Relaxed structures from a DFT study of the reaction O-H* + O-Si(OEt)3* → (O)2Si(OEt)2* + EtOH (later ligand exchange; following O-H* + Si(OEt)4 → O-Si(OEt)3* + EtOH; the grafted Si is bonded to one O of the surface) on hydroxylated α-Al2O3(0001), with 15.3 bridging OH per nm²

They can include metastable forms and reference structures, such as a clean host or a free molecule. Learned potentials proposed many of the starting structures, and made any amorphous part.

A slab (Al49C4H29O86Si), relaxed in r2SCAN+rVV10 with the first 35 atoms held:
169
Lattice="12.5758 0 0 -6.2879 10.891 0 0 0 25" pbc="T T F"
Al 0.001 0 6
Al 8.085 1.556 6
Al 3.594 3.112 6
Al -0.897 4.668 6
Al 7.187 6.224 6
Al 2.696 7.78 6
Al -1.796 9.335 6
O 11.002 0.59 6.137
O 1.299 1.069 6.137
O 3.871 1.453 6.137
O 6.511 2.146 6.137
O 9.383 2.625 6.137
O -0.621 3.009 6.137
O 2.019 3.702 6.137
O 4.892 4.181 6.137
O 7.464 4.565 6.137
O -2.472 5.258 6.137
O 0.401 5.737 6.137
O 2.972 6.121 6.137
O 5.612 6.814 6.137
O -4.091 7.293 6.137
O -1.519 7.677 6.137
O 1.121 8.369 6.137
O 3.994 8.848 6.137
O 6.565 9.233 6.137
O -3.37 9.925 6.137
O -0.498 10.404 6.137
O 2.074 10.788 6.137
Al 5.39 1.038 7.002
Al 0.899 2.594 7.002
Al 8.984 4.149 7.002
Al 4.492 5.705 7.002
Al 0.001 7.261 7.002
Al -4.49 8.817 7.002
Al 3.594 10.373 7.002
Al 2.696 0.519 7.282
Al 10.778 2.073 7.279
Al 6.289 3.631 7.282
Al 1.799 5.187 7.28
Al -2.696 6.742 7.28
Al 5.391 8.298 7.281
Al 0.9 9.856 7.28
O 4.278 0.068 8.285
O 6.789 0.559 8.278
O 9.597 0.931 8.277
O -0.214 1.62 8.276
O 2.299 2.118 8.284
O 5.107 2.491 8.283
O 7.867 3.176 8.279
O 10.377 3.671 8.269
O 0.618 4.048 8.281
O 3.376 4.731 8.286
O 5.888 5.223 8.278
O 8.698 5.6 8.277
O -1.115 6.29 8.277
O 1.4 6.784 8.282
O 4.202 7.151 8.281
O 6.975 7.847 8.274
O -3.087 8.341 8.277
O -0.279 8.712 8.284
O 2.473 9.399 8.281
O 4.992 9.893 8.274
O -4.77 10.27 8.276
Al -0.907 4.662 9.138
Al -6.285 10.888 9.148
Al 8.085 1.555 9.153
Al 3.602 3.107 9.16
Al 7.187 6.224 9.153
Al 2.697 7.782 9.156
Al -1.793 9.338 9.156
Al 5.395 1.038 9.621
Al 0.892 2.588 9.608
Al 8.971 4.149 9.612
Al 4.495 5.704 9.612
Al -0.007 7.271 9.605
Al -4.483 8.818 9.608
Al 3.59 10.373 9.61
O -0.639 3.231 10.433
O 5.807 6.715 10.438
O 3.805 8.736 10.449
O 6.574 9.466 10.449
O 8.361 0.117 10.462
O 11.189 0.477 10.461
O 1.118 0.969 10.466
O 3.877 1.679 10.478
O 6.692 2.036 10.473
O 9.197 2.517 10.457
O 2.215 3.586 10.476
O 4.687 4.084 10.491
O 7.461 4.788 10.463
O -2.292 5.149 10.46
O 0.205 5.646 10.458
O 2.957 6.32 10.482
O 8.305 7.189 10.46
O -1.519 7.901 10.465
O 1.308 8.229 10.498
O -3.178 9.815 10.47
O -0.673 10.293 10.473
Al 1.759 5.161 11.305
Al 2.704 0.515 11.393
Al 10.776 2.071 11.377
Al 6.291 3.641 11.419
Al -2.699 6.747 11.388
Al 5.414 8.314 11.358
Al 0.917 9.845 11.397
Al -0.016 0.027 11.722
Al 8.06 1.581 11.724
Al -0.946 4.686 11.705
Al 7.172 6.235 11.728
Al 2.697 7.778 11.742
Al -1.804 9.355 11.728
Al 3.583 3.128 11.753
O 0.601 4.208 12.479
O 4.29 7.339 12.496
O 6.946 0.43 12.61
O 9.606 1.1 12.561
O -0.42 1.551 12.617
O 2.445 1.991 12.612
H 0.338 2.16 12.617
O 5.116 2.667 12.603
O 7.656 3.095 12.618
O -2.048 3.553 12.607
O 6.05 5.119 12.611
H 5.159 5.497 12.595
O 8.714 5.762 12.554
O -1.318 6.21 12.623
O 6.787 7.779 12.603
O -2.939 8.227 12.607
H 7.549 8.382 12.629
O -0.261 8.85 12.576
O 2.289 9.304 12.627
O 5.144 9.787 12.59
O -4.764 10.436 12.563
O -2.208 10.871 12.635
H 4.826 0.602 12.674
H 8.384 3.733 12.683
H -0.588 6.85 12.653
H 3.046 9.914 12.656
O 3.186 4.601 12.754
O 1.748 6.598 12.81
H 7.334 0.168 13.449
H -1.646 3.26 13.429
H 0.73 4.245 13.437
H 4.407 7.483 13.439
H -2.572 7.937 13.445
H 5.504 9.478 13.424
H 9.771 1.36 13.467
H 2.82 1.72 13.454
H 5.341 3.047 13.455
H 8.833 5.965 13.481
H -0.094 9.122 13.478
H -4.599 10.677 13.474
Si 2.575 5.631 13.823
O 1.577 4.8 14.85
O 3.609 6.42 14.82
H -1.094 5.194 14.912
H 6.243 6.762 14.946
H 4.812 4.762 15.181
C 4.521 5.702 15.664
H 0.821 6.563 15.666
C -0.6 4.954 15.857
C 0.817 5.483 15.855
C 5.743 6.558 15.896
H -0.596 3.87 15.997
H 5.459 7.505 16.359
H 4.014 5.461 16.604
H 6.443 6.046 16.559
H -1.173 5.401 16.672
H 1.302 5.313 16.822

A slab (Al49C4H29O86Si), relaxed in r2SCAN+rVV10 with the first 35 atoms held:
169
Lattice="12.5758 0 0 -6.2879 10.891 0 0 0 25" pbc="T T F"
Al 0.001 0 6
Al 8.085 1.556 6
Al 3.594 3.112 6
Al -0.897 4.668 6
Al 7.187 6.224 6
Al 2.696 7.78 6
Al -1.796 9.335 6
O 11.002 0.59 6.137
O 1.299 1.069 6.137
O 3.871 1.453 6.137
O 6.511 2.146 6.137
O 9.383 2.625 6.137
O -0.621 3.009 6.137
O 2.019 3.702 6.137
O 4.892 4.181 6.137
O 7.464 4.565 6.137
O -2.472 5.258 6.137
O 0.401 5.737 6.137
O 2.972 6.121 6.137
O 5.612 6.814 6.137
O -4.091 7.293 6.137
O -1.519 7.677 6.137
O 1.121 8.369 6.137
O 3.994 8.848 6.137
O 6.565 9.233 6.137
O -3.37 9.925 6.137
O -0.498 10.404 6.137
O 2.074 10.788 6.137
Al 5.39 1.038 7.002
Al 0.899 2.594 7.002
Al 8.984 4.149 7.002
Al 4.492 5.705 7.002
Al 0.001 7.261 7.002
Al -4.49 8.817 7.002
Al 3.594 10.373 7.002
Al 2.696 0.519 7.282
Al 10.778 2.074 7.279
Al 6.289 3.631 7.283
Al 1.799 5.187 7.28
Al -2.696 6.743 7.28
Al 5.391 8.298 7.281
Al 0.9 9.856 7.281
O 4.278 0.068 8.285
O 6.789 0.559 8.279
O 9.597 0.931 8.277
O -0.214 1.62 8.276
O 2.299 2.117 8.284
O 5.107 2.49 8.284
O 7.867 3.176 8.279
O 10.377 3.671 8.269
O 0.618 4.048 8.282
O 3.376 4.731 8.286
O 5.888 5.223 8.279
O 8.697 5.601 8.277
O -1.115 6.29 8.277
O 1.4 6.784 8.282
O 4.202 7.152 8.281
O 6.974 7.847 8.275
O -3.088 8.341 8.277
O -0.28 8.712 8.284
O 2.473 9.399 8.281
O 4.992 9.893 8.275
O -4.77 10.27 8.276
Al -0.908 4.662 9.137
Al -6.284 10.888 9.148
Al 8.085 1.555 9.154
Al 3.602 3.107 9.161
Al 7.187 6.224 9.153
Al 2.696 7.782 9.155
Al -1.794 9.338 9.155
Al 5.394 1.038 9.621
Al 0.892 2.588 9.608
Al 8.97 4.149 9.612
Al 4.494 5.704 9.613
Al -0.007 7.271 9.605
Al -4.484 8.818 9.608
Al 3.591 10.373 9.61
O -0.639 3.231 10.434
O 5.806 6.714 10.438
O 3.805 8.736 10.448
O 6.574 9.466 10.449
O 8.362 0.117 10.462
O 11.189 0.477 10.461
O 1.117 0.968 10.466
O 3.876 1.679 10.478
O 6.692 2.036 10.473
O 9.197 2.517 10.458
O 2.214 3.586 10.476
O 4.686 4.083 10.492
O 7.461 4.787 10.463
O -2.292 5.149 10.46
O 0.205 5.646 10.458
O 2.957 6.32 10.483
O 8.305 7.189 10.46
O -1.519 7.901 10.465
O 1.308 8.229 10.498
O -3.178 9.814 10.469
O -0.673 10.293 10.473
Al 1.758 5.161 11.305
Al 2.704 0.514 11.393
Al 10.776 2.071 11.377
Al 6.291 3.641 11.42
Al -2.699 6.747 11.389
Al 5.414 8.314 11.358
Al 0.917 9.845 11.396
Al -0.016 0.027 11.722
Al 8.06 1.581 11.724
Al -0.947 4.685 11.705
Al 7.171 6.234 11.729
Al 2.697 7.778 11.741
Al -1.803 9.354 11.727
Al 3.583 3.128 11.754
O 0.601 4.208 12.48
O 4.29 7.339 12.496
O 6.947 0.429 12.61
O 9.606 1.1 12.561
O -0.42 1.552 12.617
O 2.444 1.99 12.611
H 0.338 2.16 12.617
O 5.116 2.666 12.602
O 7.656 3.095 12.619
O -2.048 3.553 12.608
O 6.049 5.118 12.611
H 5.157 5.494 12.596
O 8.714 5.762 12.554
O -1.319 6.21 12.623
O 6.786 7.778 12.604
O -2.939 8.227 12.607
H 7.549 8.38 12.628
O -0.26 8.85 12.576
O 2.289 9.305 12.626
O 5.144 9.788 12.59
O -4.764 10.435 12.562
O -2.209 10.871 12.634
H 4.825 0.603 12.674
H 8.384 3.732 12.683
H -0.589 6.85 12.653
H 3.047 9.913 12.655
O 3.185 4.598 12.758
O 1.749 6.599 12.808
H 7.335 0.167 13.448
H -1.645 3.258 13.428
H 0.726 4.254 13.439
H 4.41 7.478 13.44
H -2.577 7.94 13.447
H 5.504 9.477 13.424
H 9.772 1.358 13.468
H 2.814 1.719 13.455
H 5.342 3.043 13.455
H 8.837 5.957 13.482
H -0.092 9.122 13.478
H -4.596 10.67 13.474
Si 2.574 5.632 13.823
O 3.617 6.413 14.819
O 1.564 4.817 14.852
H -1.111 5.164 14.922
H 6.25 6.732 14.953
H 4.802 4.738 15.16
H 0.78 6.605 15.579
C 4.52 5.675 15.655
C 0.801 5.538 15.829
C -0.605 4.983 15.873
C 5.751 6.513 15.9
H -0.582 3.91 16.074
H 5.482 7.452 16.387
H 6.449 5.977 16.546
H 4.009 5.426 16.592
H -1.179 5.467 16.667
H 1.3 5.432 16.798

A slab (Al49C4H29O86Si), relaxed in r2SCAN+rVV10 with the first 35 atoms held:
169
Lattice="12.5758 0 0 -6.2879 10.891 0 0 0 25" pbc="T T F"
Al 0.001 0 6
Al 8.085 1.556 6
Al 3.594 3.112 6
Al -0.897 4.668 6
Al 7.187 6.224 6
Al 2.696 7.78 6
Al -1.796 9.335 6
O 11.002 0.59 6.137
O 1.299 1.069 6.137
O 3.871 1.453 6.137
O 6.511 2.146 6.137
O 9.383 2.625 6.137
O -0.621 3.009 6.137
O 2.019 3.702 6.137
O 4.892 4.181 6.137
O 7.464 4.565 6.137
O -2.472 5.258 6.137
O 0.401 5.737 6.137
O 2.972 6.121 6.137
O 5.612 6.814 6.137
O -4.091 7.293 6.137
O -1.519 7.677 6.137
O 1.121 8.369 6.137
O 3.994 8.848 6.137
O 6.565 9.233 6.137
O -3.37 9.925 6.137
O -0.498 10.404 6.137
O 2.074 10.788 6.137
Al 5.39 1.038 7.002
Al 0.899 2.594 7.002
Al 8.984 4.149 7.002
Al 4.492 5.705 7.002
Al 0.001 7.261 7.002
Al -4.49 8.817 7.002
Al 3.594 10.373 7.002
Al 2.696 0.519 7.282
Al 10.778 2.073 7.278
Al 6.289 3.631 7.282
Al 1.799 5.187 7.28
Al -2.696 6.742 7.279
Al 5.392 8.298 7.281
Al 0.9 9.856 7.28
O 4.278 0.068 8.285
O 6.789 0.559 8.279
O 9.597 0.93 8.277
O -0.213 1.62 8.276
O 2.299 2.119 8.286
O 5.107 2.49 8.283
O 7.867 3.175 8.278
O 10.378 3.67 8.268
O 0.618 4.047 8.282
O 3.374 4.731 8.287
O 5.887 5.223 8.277
O 8.697 5.6 8.275
O -1.115 6.29 8.275
O 1.4 6.784 8.282
O 4.201 7.152 8.282
O 6.975 7.847 8.274
O -3.088 8.342 8.277
O -0.279 8.712 8.285
O 2.474 9.398 8.282
O 4.992 9.892 8.276
O -4.77 10.271 8.276
Al -0.908 4.663 9.136
Al -6.285 10.888 9.147
Al 8.085 1.555 9.152
Al 3.603 3.108 9.162
Al 7.187 6.224 9.154
Al 2.696 7.781 9.157
Al -1.794 9.338 9.156
Al 5.395 1.038 9.62
Al 0.892 2.589 9.607
Al 8.97 4.149 9.611
Al 4.495 5.704 9.614
Al -0.008 7.272 9.605
Al -4.483 8.817 9.608
Al 3.59 10.372 9.61
O -0.637 3.231 10.435
O 5.807 6.715 10.436
O 6.575 9.468 10.449
O 8.361 0.114 10.464
O 11.19 0.476 10.461
O 1.119 0.972 10.468
O 3.878 1.68 10.479
O 6.692 2.035 10.472
O 9.197 2.515 10.454
O 2.211 3.585 10.486
O 4.686 4.082 10.489
O 7.462 4.786 10.459
O -2.292 5.149 10.454
O 0.204 5.647 10.454
O 2.956 6.321 10.483
O 8.304 7.189 10.46
O -1.521 7.902 10.463
O 1.309 8.23 10.499
O 3.804 8.735 10.454
O -3.179 9.816 10.47
O -0.674 10.293 10.473
Al 1.754 5.163 11.307
Al 2.704 0.517 11.388
Al 10.775 2.07 11.376
Al 6.294 3.641 11.419
Al -2.7 6.746 11.388
Al 5.416 8.312 11.356
Al 0.914 9.844 11.397
Al -0.015 0.028 11.721
Al 8.061 1.579 11.722
Al -0.952 4.687 11.701
Al 7.17 6.234 11.732
Al 2.697 7.776 11.744
Al -1.806 9.352 11.728
Al 3.586 3.134 11.756
O 0.592 4.21 12.492
O 8.715 5.762 12.547
O 4.29 7.333 12.5
O 6.942 0.43 12.605
O 9.606 1.095 12.562
O -0.418 1.555 12.614
O 2.462 1.99 12.634
H 0.327 2.18 12.603
O 5.116 2.676 12.613
O 7.661 3.091 12.614
O 10.521 3.551 12.598
O 6.061 5.11 12.604
H 5.165 5.472 12.63
O -1.324 6.206 12.618
O 6.782 7.78 12.603
O -2.941 8.227 12.607
H 7.547 8.378 12.633
O -0.261 8.849 12.573
O 2.289 9.304 12.632
O 5.145 9.789 12.591
O -4.762 10.441 12.564
O -2.205 10.873 12.635
H 4.838 0.595 12.668
H 8.387 3.73 12.679
H -0.591 6.841 12.663
H 3.046 9.916 12.651
O 3.195 4.616 12.752
O 1.738 6.595 12.804
H 2.904 1.669 13.425
H -1.665 3.28 13.432
H 0.663 4.374 13.444
H 4.477 7.425 13.437
H -2.579 7.931 13.445
H 5.518 9.468 13.416
H 7.314 0.178 13.453
H 9.77 1.363 13.466
H 5.338 3.09 13.451
H 8.839 5.943 13.478
H -0.095 9.1 13.482
H -4.6 10.695 13.472
Si 2.579 5.643 13.821
O 3.702 6.289 14.824
H 0.624 2.381 14.893
O 1.491 4.936 14.856
H 2.934 8.846 15.045
H 2.843 3.424 15.327
H 4.613 8.696 15.593
C 1.929 3.885 15.724
C 3.574 8.473 15.848
C 0.833 2.852 15.856
C 3.386 6.983 16.035
H -0.083 3.319 16.223
H 2.359 6.758 16.339
H 1.128 2.074 16.564
H 2.177 4.319 16.699
H 4.059 6.599 16.807
H 3.333 9.006 16.771

A slab (Al49C4H29O86Si), relaxed in r2SCAN+rVV10 with the first 35 atoms held:
169
Lattice="12.5758 0 0 -6.2879 10.891 0 0 0 25" pbc="T T F"
Al 0.001 0 6
Al 8.085 1.556 6
Al 3.594 3.112 6
Al -0.897 4.668 6
Al 7.187 6.224 6
Al 2.696 7.78 6
Al -1.796 9.335 6
O 11.002 0.59 6.137
O 1.299 1.069 6.137
O 3.871 1.453 6.137
O 6.511 2.146 6.137
O 9.383 2.625 6.137
O -0.621 3.009 6.137
O 2.019 3.702 6.137
O 4.892 4.181 6.137
O 7.464 4.565 6.137
O -2.472 5.258 6.137
O 0.401 5.737 6.137
O 2.972 6.121 6.137
O 5.612 6.814 6.137
O -4.091 7.293 6.137
O -1.519 7.677 6.137
O 1.121 8.369 6.137
O 3.994 8.848 6.137
O 6.565 9.233 6.137
O -3.37 9.925 6.137
O -0.498 10.404 6.137
O 2.074 10.788 6.137
Al 5.39 1.038 7.002
Al 0.899 2.594 7.002
Al 8.984 4.149 7.002
Al 4.492 5.705 7.002
Al 0.001 7.261 7.002
Al -4.49 8.817 7.002
Al 3.594 10.373 7.002
Al 2.696 0.519 7.282
Al 10.778 2.074 7.279
Al 6.289 3.631 7.282
Al 1.799 5.187 7.28
Al -2.696 6.742 7.279
Al 5.392 8.298 7.281
Al 0.9 9.856 7.281
O 4.278 0.068 8.285
O 6.789 0.558 8.279
O 9.597 0.93 8.277
O -0.213 1.62 8.277
O 2.299 2.118 8.286
O 5.107 2.49 8.283
O 7.867 3.175 8.278
O 10.378 3.67 8.268
O 0.618 4.047 8.282
O 3.374 4.731 8.287
O 5.887 5.223 8.277
O 8.697 5.601 8.275
O -1.115 6.29 8.275
O 1.4 6.784 8.282
O 4.202 7.152 8.281
O 6.974 7.847 8.274
O -3.088 8.342 8.277
O -0.279 8.713 8.285
O 2.474 9.399 8.282
O 4.992 9.893 8.276
O -4.77 10.271 8.276
Al -0.908 4.663 9.136
Al -6.284 10.888 9.147
Al 8.085 1.554 9.153
Al 3.603 3.108 9.162
Al 7.187 6.224 9.154
Al 2.696 7.781 9.156
Al -1.794 9.338 9.155
Al 5.394 1.038 9.62
Al 0.892 2.589 9.607
Al 8.97 4.148 9.611
Al 4.495 5.704 9.614
Al -0.008 7.272 9.605
Al -4.483 8.817 9.608
Al 3.591 10.372 9.61
O -0.638 3.231 10.436
O 5.808 6.715 10.435
O 6.575 9.468 10.449
O 8.362 0.114 10.465
O 11.19 0.477 10.462
O 1.118 0.971 10.468
O 3.878 1.68 10.48
O 6.692 2.034 10.472
O 9.198 2.515 10.455
O 2.21 3.585 10.486
O 4.686 4.082 10.489
O 7.461 4.786 10.459
O -2.293 5.149 10.454
O 0.204 5.647 10.454
O 2.956 6.321 10.482
O 8.304 7.189 10.46
O -1.52 7.902 10.464
O 1.309 8.23 10.499
O 3.804 8.735 10.453
O -3.179 9.816 10.47
O -0.674 10.293 10.473
Al 1.753 5.164 11.306
Al 2.704 0.517 11.389
Al 10.775 2.07 11.377
Al 6.293 3.64 11.419
Al -2.7 6.746 11.388
Al 5.416 8.312 11.355
Al 0.915 9.843 11.398
Al -0.015 0.027 11.722
Al 8.061 1.578 11.722
Al -0.952 4.687 11.7
Al 7.17 6.234 11.731
Al 2.698 7.776 11.743
Al -1.805 9.352 11.728
Al 3.585 3.134 11.757
O 0.592 4.211 12.492
O 8.715 5.762 12.547
O 4.291 7.332 12.495
O 6.944 0.429 12.607
O 9.606 1.096 12.564
O -0.418 1.554 12.616
O 2.46 1.989 12.633
H 0.329 2.177 12.607
O 5.116 2.676 12.613
O 7.661 3.09 12.615
O 10.521 3.551 12.599
O 6.06 5.109 12.604
H 5.165 5.47 12.63
O -1.324 6.206 12.618
O 6.781 7.779 12.603
O -2.94 8.227 12.607
H 7.546 8.378 12.632
O -0.261 8.85 12.573
O 2.291 9.303 12.634
O 5.144 9.788 12.59
H 3.047 9.916 12.647
O -4.762 10.44 12.564
O -2.205 10.873 12.635
H 4.836 0.596 12.669
H 8.386 3.731 12.679
H -0.592 6.841 12.664
O 3.193 4.614 12.754
O 1.738 6.595 12.801
H 2.897 1.67 13.428
H -1.663 3.281 13.433
H 0.661 4.377 13.444
H 4.483 7.418 13.432
H -2.577 7.931 13.445
H 5.507 9.471 13.419
H 7.32 0.175 13.452
H 9.766 1.372 13.466
H 5.337 3.089 13.452
H 8.839 5.943 13.478
H -0.096 9.105 13.481
H -4.6 10.686 13.474
Si 2.577 5.643 13.82
O 3.705 6.287 14.818
O 1.485 4.947 14.856
H 0.569 2.416 14.953
H 3.31 8.933 15.03
H 2.816 3.42 15.334
C 1.917 3.906 15.738
H 4.913 8.498 15.664
C 0.804 2.897 15.905
C 3.839 8.455 15.858
C 3.399 7.014 16.01
H 2.326 6.955 16.226
H -0.096 3.389 16.28
H 1.096 2.125 16.619
H 2.189 4.353 16.7
H 3.933 6.53 16.833
H 3.638 9.015 16.774

A slab (Al49C4H29O86Si), relaxed in r2SCAN+rVV10 with the first 35 atoms held:
169
Lattice="12.5758 0 0 -6.2879 10.891 0 0 0 25" pbc="T T F"
Al 0.001 0 6
Al 8.085 1.556 6
Al 3.594 3.112 6
Al -0.897 4.668 6
Al 7.187 6.224 6
Al 2.696 7.78 6
Al -1.796 9.335 6
O 11.002 0.59 6.137
O 1.299 1.069 6.137
O 3.871 1.453 6.137
O 6.511 2.146 6.137
O 9.383 2.625 6.137
O -0.621 3.009 6.137
O 2.019 3.702 6.137
O 4.892 4.181 6.137
O 7.464 4.565 6.137
O -2.472 5.258 6.137
O 0.401 5.737 6.137
O 2.972 6.121 6.137
O 5.612 6.814 6.137
O -4.091 7.293 6.137
O -1.519 7.677 6.137
O 1.121 8.369 6.137
O 3.994 8.848 6.137
O 6.565 9.233 6.137
O -3.37 9.925 6.137
O -0.498 10.404 6.137
O 2.074 10.788 6.137
Al 5.39 1.038 7.002
Al 0.899 2.594 7.002
Al 8.984 4.149 7.002
Al 4.492 5.705 7.002
Al 0.001 7.261 7.002
Al -4.49 8.817 7.002
Al 3.594 10.373 7.002
Al 2.696 0.519 7.282
Al 10.778 2.074 7.278
Al 6.289 3.631 7.283
Al 1.799 5.187 7.28
Al -2.696 6.743 7.279
Al 5.391 8.298 7.282
Al 0.899 9.856 7.281
O 4.277 0.068 8.285
O 6.789 0.558 8.279
O 9.597 0.93 8.277
O -0.214 1.62 8.277
O 2.299 2.118 8.286
O 5.107 2.49 8.284
O 7.867 3.175 8.278
O 10.378 3.67 8.268
O 0.618 4.047 8.282
O 3.374 4.731 8.288
O 5.887 5.223 8.278
O 8.697 5.601 8.275
O -1.115 6.29 8.275
O 1.4 6.784 8.282
O 4.201 7.152 8.281
O 6.974 7.847 8.274
O -3.088 8.342 8.277
O -0.28 8.713 8.285
O 2.474 9.398 8.282
O 4.992 9.893 8.276
O -4.771 10.271 8.277
Al -0.909 4.663 9.136
Al -6.285 10.888 9.148
Al 8.085 1.554 9.153
Al 3.603 3.108 9.163
Al 7.187 6.224 9.154
Al 2.696 7.781 9.156
Al -1.795 9.338 9.155
Al 5.394 1.038 9.62
Al 0.891 2.589 9.607
Al 8.97 4.148 9.611
Al 4.495 5.704 9.615
Al -0.008 7.273 9.605
Al -4.484 8.817 9.608
Al 3.59 10.372 9.611
O -0.638 3.232 10.435
O 5.807 6.715 10.436
O 6.574 9.468 10.449
O 8.362 0.114 10.465
O 11.189 0.476 10.462
O 1.118 0.971 10.468
O 3.878 1.68 10.48
O 6.692 2.035 10.473
O 9.197 2.515 10.455
O 2.21 3.586 10.486
O 4.686 4.082 10.49
O 7.461 4.786 10.459
O -2.293 5.149 10.454
O 0.203 5.647 10.454
O 2.956 6.32 10.483
O 8.304 7.189 10.459
O -1.521 7.902 10.464
O 1.309 8.23 10.5
O 3.804 8.735 10.454
O -3.179 9.816 10.469
O -0.674 10.293 10.473
Al 1.752 5.164 11.306
Al 2.704 0.517 11.39
Al 10.774 2.07 11.377
Al 6.294 3.64 11.42
Al -2.701 6.746 11.389
Al 5.416 8.312 11.356
Al 0.914 9.844 11.398
Al -0.016 0.028 11.722
Al 8.061 1.578 11.722
Al -0.953 4.687 11.7
Al 7.169 6.234 11.731
Al 2.698 7.776 11.743
Al -1.805 9.352 11.728
Al 3.586 3.134 11.757
O 0.592 4.21 12.491
O 8.714 5.762 12.547
O 4.29 7.332 12.497
O 6.943 0.429 12.607
O 9.605 1.096 12.564
O -0.418 1.555 12.616
O 2.46 1.989 12.633
H 0.328 2.179 12.605
O 5.115 2.677 12.615
O 7.661 3.09 12.615
O 10.52 3.552 12.598
O 6.061 5.109 12.605
H 5.164 5.469 12.631
O -1.324 6.206 12.618
O 6.781 7.78 12.603
O -2.941 8.228 12.606
H 7.546 8.378 12.632
O -0.261 8.85 12.574
O 2.291 9.303 12.634
O 5.144 9.789 12.591
H 3.048 9.914 12.648
O -4.763 10.44 12.564
O -2.205 10.873 12.635
H 4.836 0.597 12.67
H 8.388 3.73 12.677
H -0.592 6.841 12.664
O 3.196 4.614 12.755
O 1.738 6.593 12.802
H 2.895 1.672 13.429
H -1.665 3.282 13.432
H 0.661 4.374 13.444
H 4.482 7.419 13.434
H -2.582 7.933 13.446
H 5.51 9.471 13.419
H 7.319 0.176 13.452
H 9.764 1.375 13.465
H 5.33 3.096 13.453
H 8.839 5.94 13.478
H -0.097 9.107 13.481
H -4.599 10.686 13.473
Si 2.577 5.642 13.82
O 3.701 6.289 14.821
H 0.599 2.403 14.937
O 1.487 4.943 14.857
H 3.243 8.919 15.017
H 2.832 3.431 15.342
C 1.924 3.904 15.739
H 4.853 8.542 15.671
C 0.822 2.881 15.893
C 3.778 8.464 15.854
C 3.381 7.012 16.013
H 2.312 6.923 16.233
H -0.086 3.359 16.265
H 1.118 2.107 16.605
H 2.181 4.351 16.706
H 3.933 6.546 16.834
H 3.549 9.024 16.764
